Relaxed crystal structures

Sc2Ni3Ga5 (Cmc21), relaxed in r2SCAN:
{"group": "Cmc2_1", "cell": {"a": 4.044, "b": 23.485, "c": 6.268}, "sites": [["Sc", "4a", 0, 0.0179, 0], ["Sc", "4a", 0, 0.3269, 0.0352], ["Ni", "4a", 0, 0.1059, 0.7353], ["Ni", "4a", 0, 0.2747, 0.5477], ["Ni", "4a", 0, 0.4505, 0.7846], ["Ga", "4a", 0, 0.0999, 0.3457], ["Ga", "4a", 0, 0.2056, 0.8375], ["Ga", "4a", 0, 0.2112, 0.2496], ["Ga", "4a", 0, 0.3767, 0.5031], ["Ga", "4a", 0, 0.4493, 0.1808]]}

Ho2Ni3Ga5 (Cmc21), relaxed in r2SCAN:
{"group": "Cmc2_1", "cell": {"a": 4.132, "b": 23.885, "c": 6.472}, "sites": [["Ho", "4a", 0, 0.0191, 0], ["Ho", "4a", 0, 0.3262, 0.0352], ["Ni", "4a", 0, 0.107, 0.7341], ["Ni", "4a", 0, 0.2736, 0.5477], ["Ni", "4a", 0, 0.4486, 0.7871], ["Ga", "4a", 0, 0.1002, 0.3482], ["Ga", "4a", 0, 0.2056, 0.8449], ["Ga", "4a", 0, 0.2116, 0.2445], ["Ga", "4a", 0, 0.3748, 0.5062], ["Ga", "4a", 0, 0.4476, 0.1809]]}

Sc7Ni3 (P63mc), relaxed in r2SCAN:
{"group": "P6_3mc", "cell": {"a": 8.976, "c": 5.716}, "sites": [["Sc", "2b", "1/3", "2/3", 0], ["Sc", "6c", 0.1268, 0.8732, 0.1901], ["Sc", "6c", 0.4608, 0.5392, 0.5065], ["Ni", "6c", 0.1903, 0.8097, 0.7659]]}

Ni3Ga3Al4 (Im-3m), relaxed in r2SCAN:
{"group": "Im-3m", "cell": {"a": 8.358}, "sites": [["Ni", "12e", 0.3483, 0, 0], ["Ga", "12d", 0.25, 0, 0.5], ["Al", "16f", 0.1594, 0.1594, 0.1594]]}
